Relaxed structures: P63/mmc Ta3AlC2(0001) on Fm-3m Al(110)

11 cells of Ta3AlC2(0001) on 8 of Al(110), with [5-4-10] along [001]; the film is strained by +2.7% and −3.7% in the plane and +0.5% along its normal. The learned potential PET-MAD placed the film on the substrate, for up to three pairs of terminations. DFT then relaxed up to 6 Å on each side of the interface, with the rest of the substrate held and the rest of the film rigid, and the same atoms of each slab alone.

The interface (94 Al, 44 C and 66 Ta atoms), relaxed in r2SCAN+rVV10:
204
Lattice="0 7.9555 0 -11.2508 0 0 0 0 44.8" pbc="T T F"
Al -8.438 0.001 7.099
Al -5.626 0.001 7.099
Al -2.813 0.001 7.099
Al 0 0.001 7.099
Al -8.438 3.978 7.099
Al -5.626 3.978 7.099
Al -2.813 3.978 7.099
Al 0 3.978 7.099
Al -9.845 1.988 8.418
Al -7.033 1.988 8.418
Al -4.22 1.988 8.418
Al -1.407 1.988 8.418
Al -9.845 5.965 8.418
Al -7.033 5.965 8.418
Al -4.22 5.965 8.418
Al -1.407 5.965 8.418
Al -8.437 3.976 9.89
Al -5.624 3.976 9.89
Al -2.812 3.976 9.89
Al 0.001 3.976 9.89
Al -8.437 7.954 9.89
Al -5.624 7.954 9.89
Al -2.812 7.954 9.89
Al 0.001 7.954 9.89
Al -9.843 1.987 11.26
Al -7.031 1.987 11.26
Al -4.218 1.987 11.26
Al -1.405 1.987 11.26
Al -9.843 5.965 11.26
Al -7.031 5.965 11.26
Al -4.218 5.965 11.26
Al -1.405 5.965 11.26
Al -8.438 0 12.701
Al -5.625 0 12.701
Al -2.813 0 12.701
Al 0 0 12.701
Al -8.438 3.978 12.701
Al -5.625 3.978 12.701
Al -2.813 3.978 12.701
Al 0 3.978 12.701
Al -1.505 1.927 14.107
Al -9.95 2.039 14.084
Al -7.032 2.014 14.073
Al -4.274 1.99 14.073
Al -9.842 5.993 14.123
Al -4.123 5.944 14.193
Al -1.341 5.941 14.173
Al -6.929 6.01 14.166
Al -8.465 0.048 15.463
Al -8.267 4.149 15.54
Al -5.523 7.896 15.681
Al -2.724 7.796 15.763
Al -11.191 7.905 15.869
Al -5.338 4.439 16.153
Al -2.59 4.998 16.435
Al -10.959 5.155 16.412
Al -0.874 2.686 16.498
Al -9.555 2.211 16.638
Al -3.563 2.275 16.562
Al -6.733 2.115 16.679
Al -7.322 6.238 17.007
Al -9.573 6.772 18.506
Al -5.883 7.81 18.55
Al -3.042 0.28 18.556
Al -0.066 1.029 18.588
Al -7.243 4.182 18.598
Al -4.273 5.374 18.605
Al -1.17 6.077 18.585
Al -5.043 2.559 18.703
Al -2.145 3.207 18.717
Al -10.297 3.816 18.676
Al -8.293 1.535 18.751
Ta -7.546 6.341 20.73
Ta -9.617 0.522 20.849
Ta -10.634 5.6 20.841
Ta -4.472 7.064 20.815
Ta -1.421 7.776 20.812
Ta -6.517 1.276 20.85
Ta -3.446 1.984 20.877
Ta -0.399 2.709 20.863
Ta -8.584 3.425 20.859
Ta -5.504 4.17 20.852
Ta -2.442 4.891 20.853
C -7.886 0.063 22.087
C -4.819 0.803 22.119
C -1.748 1.52 22.126
C -9.937 2.237 22.119
C -6.866 2.975 22.117
C -3.798 3.696 22.123
C -0.737 4.419 22.119
C -8.901 5.16 22.082
C -5.856 5.884 22.084
C -2.773 6.599 22.112
C -10.969 7.302 22.112
Ta -3.108 0.343 23.431
Ta -0.04 1.064 23.428
Ta -8.226 1.786 23.425
Ta -5.157 2.518 23.431
Ta -2.087 3.241 23.428
Ta -10.27 3.958 23.418
Ta -7.204 4.69 23.398
Ta -4.136 5.409 23.415
Ta -1.064 6.129 23.42
Ta -9.239 6.848 23.408
Ta -6.178 7.576 23.41
C -9.581 0.604 24.74
C -6.516 1.331 24.741
C -3.447 2.056 24.744
C -0.376 2.78 24.741
C -8.559 3.502 24.734
C -5.496 4.229 24.736
C -2.429 4.949 24.74
C -10.605 5.671 24.736
C -7.539 6.395 24.734
C -4.473 7.118 24.739
C -1.401 7.84 24.744
Ta -7.877 0.146 26.014
Ta -4.809 0.87 26.014
Ta -1.74 1.593 26.014
Ta -9.923 2.316 26.014
Ta -6.854 3.039 26.014
Ta -3.786 3.763 26.014
Ta -0.718 4.486 26.014
Ta -8.9 5.209 26.014
Ta -5.832 5.932 26.014
Ta -2.763 6.655 26.014
Ta -10.946 7.379 26.014
Al -3.091 0.418 28.241
Al -0.022 1.141 28.241
Al -8.205 1.864 28.241
Al -5.136 2.587 28.241
Al -2.068 3.311 28.241
Al -10.25 4.034 28.241
Al -7.182 4.757 28.241
Al -4.114 5.48 28.241
Al -1.045 6.203 28.241
Al -9.227 6.927 28.241
Al -6.159 7.65 28.241
Ta -7.877 0.144 30.47
Ta -4.809 0.868 30.47
Ta -1.74 1.591 30.47
Ta -9.923 2.314 30.47
Ta -6.854 3.037 30.47
Ta -3.786 3.761 30.47
Ta -0.718 4.484 30.47
Ta -8.9 5.207 30.47
Ta -5.832 5.93 30.47
Ta -2.763 6.654 30.47
Ta -10.946 7.377 30.47
C -9.59 0.599 31.745
C -6.522 1.322 31.745
C -3.453 2.045 31.745
C -0.385 2.769 31.745
C -8.567 3.492 31.745
C -5.499 4.215 31.745
C -2.43 4.938 31.745
C -10.613 5.662 31.745
C -7.544 6.385 31.745
C -4.476 7.108 31.745
C -1.407 7.831 31.745
Ta -3.118 0.338 33.057
Ta -0.049 1.061 33.057
Ta -8.232 1.784 33.057
Ta -5.163 2.508 33.057
Ta -2.095 3.231 33.057
Ta -10.277 3.954 33.057
Ta -7.209 4.677 33.057
Ta -4.141 5.401 33.057
Ta -1.072 6.124 33.057
Ta -9.255 6.847 33.057
Ta -6.186 7.57 33.057
C -7.899 0.077 34.37
C -4.83 0.8 34.37
C -1.762 1.523 34.37
C -9.944 2.246 34.37
C -6.876 2.97 34.37
C -3.807 3.693 34.37
C -0.739 4.416 34.37
C -8.921 5.139 34.37
C -5.853 5.863 34.37
C -2.784 6.586 34.37
C -10.967 7.309 34.37
Ta -9.615 0.532 35.624
Ta -6.547 1.255 35.624
Ta -3.478 1.979 35.624
Ta -0.41 2.702 35.624
Ta -8.592 3.425 35.624
Ta -5.524 4.148 35.624
Ta -2.455 4.872 35.624
Ta -10.638 5.595 35.624
Ta -7.569 6.318 35.624
Ta -4.501 7.041 35.624
Ta -1.433 7.764 35.624
Al -3.138 0.262 37.824
Al -0.069 0.985 37.824
Al -8.252 1.708 37.824
Al -5.183 2.432 37.824
Al -2.115 3.155 37.824
Al -10.297 3.878 37.824
Al -7.229 4.601 37.824
Al -4.16 5.324 37.824
Al -1.092 6.048 37.824
Al -9.274 6.771 37.824
Al -6.206 7.494 37.824

The strained slab of P63/mmc Ta3AlC2(0001) alone (22 Al, 44 C and 66 Ta atoms), relaxed in r2SCAN+rVV10:
132
Lattice="0 7.9555 0 -11.2508 0 0 0 0 30.24" pbc="T T F"
Ta -9.634 0.55 6.657
Ta -6.566 1.274 6.657
Ta -3.498 1.997 6.657
Ta -0.429 2.72 6.657
Ta -8.611 3.443 6.657
Ta -5.543 4.166 6.657
Ta -2.474 4.89 6.657
Ta -10.657 5.613 6.657
Ta -7.589 6.336 6.657
Ta -4.52 7.059 6.657
Ta -1.452 7.783 6.657
C -7.923 0.099 7.868
C -4.855 0.822 7.868
C -1.786 1.545 7.868
C -9.969 2.268 7.868
C -6.901 2.992 7.868
C -3.832 3.715 7.868
C -0.764 4.438 7.868
C -8.946 5.161 7.868
C -5.878 5.885 7.868
C -2.809 6.608 7.868
C -10.992 7.331 7.868
Ta -3.145 0.361 9.182
Ta -0.076 1.084 9.182
Ta -8.259 1.808 9.182
Ta -5.191 2.531 9.182
Ta -2.123 3.254 9.182
Ta -10.304 3.977 9.182
Ta -7.236 4.7 9.182
Ta -4.168 5.423 9.182
Ta -1.099 6.147 9.182
Ta -9.282 6.87 9.182
Ta -6.213 7.593 9.182
C -9.615 0.632 10.521
C -6.547 1.355 10.521
C -3.478 2.078 10.521
C -0.41 2.801 10.52
C -8.592 3.525 10.521
C -5.524 4.248 10.521
C -2.455 4.971 10.52
C -10.638 5.694 10.521
C -7.569 6.417 10.52
C -4.501 7.141 10.52
C -1.433 7.864 10.521
Ta -7.899 0.188 11.794
Ta -4.831 0.911 11.794
Ta -1.762 1.635 11.794
Ta -9.945 2.358 11.794
Ta -6.877 3.081 11.794
Ta -3.808 3.804 11.794
Ta -0.74 4.528 11.794
Ta -8.922 5.251 11.794
Ta -5.854 5.974 11.794
Ta -2.785 6.697 11.794
Ta -10.968 7.42 11.794
Al -3.113 0.459 14.021
Al -0.044 1.183 14.021
Al -8.227 1.906 14.021
Al -5.158 2.629 14.021
Al -2.09 3.352 14.021
Al -10.272 4.075 14.021
Al -7.204 4.799 14.021
Al -4.136 5.522 14.021
Al -1.067 6.245 14.021
Al -9.249 6.968 14.021
Al -6.181 7.692 14.021
Ta -7.899 0.186 16.249
Ta -4.831 0.91 16.249
Ta -1.762 1.633 16.249
Ta -9.945 2.356 16.249
Ta -6.876 3.079 16.249
Ta -3.808 3.802 16.249
Ta -0.74 4.526 16.249
Ta -8.922 5.249 16.249
Ta -5.854 5.972 16.249
Ta -2.785 6.695 16.249
Ta -10.968 7.419 16.249
C -9.612 0.641 17.525
C -6.543 1.364 17.525
C -3.475 2.087 17.525
C -0.407 2.81 17.525
C -8.589 3.534 17.525
C -5.521 4.257 17.525
C -2.452 4.98 17.525
C -10.635 5.703 17.525
C -7.566 6.427 17.525
C -4.498 7.15 17.525
C -1.429 7.873 17.525
Ta -3.14 0.38 18.837
Ta -0.071 1.103 18.837
Ta -8.254 1.826 18.837
Ta -5.185 2.549 18.837
Ta -2.117 3.273 18.837
Ta -10.299 3.996 18.837
Ta -7.231 4.719 18.837
Ta -4.163 5.442 18.837
Ta -1.094 6.166 18.837
Ta -9.277 6.889 18.837
Ta -6.208 7.612 18.837
C -7.92 0.119 20.149
C -4.852 0.842 20.149
C -1.784 1.565 20.149
C -9.966 2.288 20.149
C -6.898 3.011 20.149
C -3.829 3.735 20.149
C -0.761 4.458 20.149
C -8.943 5.181 20.149
C -5.875 5.904 20.149
C -2.807 6.628 20.149
C -10.989 7.351 20.149
Ta -9.637 0.574 21.404
Ta -6.569 1.297 21.404
Ta -3.5 2.02 21.404
Ta -0.432 2.744 21.404
Ta -8.614 3.467 21.404
Ta -5.546 4.19 21.404
Ta -2.477 4.913 21.404
Ta -10.66 5.637 21.404
Ta -7.591 6.36 21.404
Ta -4.523 7.083 21.404
Ta -1.455 7.806 21.404
Al -3.16 0.304 23.603
Al -0.091 1.027 23.603
Al -8.274 1.75 23.603
Al -5.205 2.473 23.603
Al -2.137 3.197 23.603
Al -10.319 3.92 23.603
Al -7.251 4.643 23.603
Al -4.182 5.366 23.603
Al -1.114 6.089 23.603
Al -9.296 6.813 23.603
Al -6.228 7.536 23.603
